Relaxed crystal structures

K2CeCu2S4 (C2/m), relaxed in r2SCAN:
{"group": "C2/m", "cell": {"a": 14.415, "b": 3.968, "c": 7.552, "beta": 110.07}, "sites": [["K", "4i", 0.1363, 0, 0.5628], ["Ce", "2a", 0, 0, 0], ["Cu", "4i", 0.3201, 0, 0.0143], ["S", "4i", 0.2013, 0, 0.1704], ["S", "4i", 0.4776, 0, 0.2353]]}

KTaS3 (P63mc), relaxed in r2SCAN:
{"group": "P6_3mc", "cell": {"a": 7.03, "c": 6.009}, "sites": [["K", "2b", "1/3", "2/3", 0.75], ["Ta", "2a", 0, 0, 0.0594], ["S", "6c", 0.1614, 0.8386, 0.2626]]}

KTaS3 (Pnma), relaxed in r2SCAN:
{"group": "Pnma", "cell": {"a": 12.837, "b": 6.521, "c": 6.651}, "sites": [["K", "4c", 0.1574, 0.25, 0.0957], ["Ta", "4c", 0.4792, 0.25, 0.9077], ["S", "4c", 0.424, 0.25, 0.5941], ["S", "8d", 0.1231, 0.0066, 0.5729]]}

CsTaS3 (Pna21), relaxed in r2SCAN:
{"group": "Pna2_1", "cell": {"a": 13.093, "b": 7.553, "c": 6.16}, "sites": [["Cs", "4a", 0.1634, 0.0018, 0], ["Ta", "4a", 0.0194, 0.4456, 0.3247], ["S", "4a", 0.0928, 0.2204, 0.4924], ["S", "4a", 0.0825, 0.6905, 0.529], ["S", "4a", 0.136, 0.5234, 0.0264]]}

KAgHgS2 (I-4m2), relaxed in r2SCAN:
{"group": "I-4m2", "cell": {"a": 4.203, "c": 13.799}, "sites": [["K", "2a", 0, 0, 0], ["Ag", "2c", 0, 0.5, 0.25], ["Hg", "2d", 0, 0.5, 0.75], ["S", "4e", 0, 0, 0.3698]]}

KAgMoS4 (I-4), relaxed in r2SCAN:
{"group": "I-4", "cell": {"a": 7.993, "c": 5.827}, "sites": [["K", "2c", 0, 0.5, 0.25], ["Mo", "2a", 0, 0, 0], ["Ag", "2b", 0, 0, 0.5], ["S", "8g", 0.1952, 0.1257, 0.2067]]}

KCuMoS4 (C2), relaxed in r2SCAN:
{"group": "C2", "cell": {"a": 11.358, "b": 5.424, "c": 7.985, "beta": 134.35}, "sites": [["K", "2a", 0, 0, 0], ["Cu", "2b", 0, 0.1775, 0.5], ["Mo", "2b", 0, 0.6772, 0.5], ["S", "4c", 0.1194, 0.4399, 0.8084], ["S", "4c", 0.1868, 0.9151, 0.5654]]}
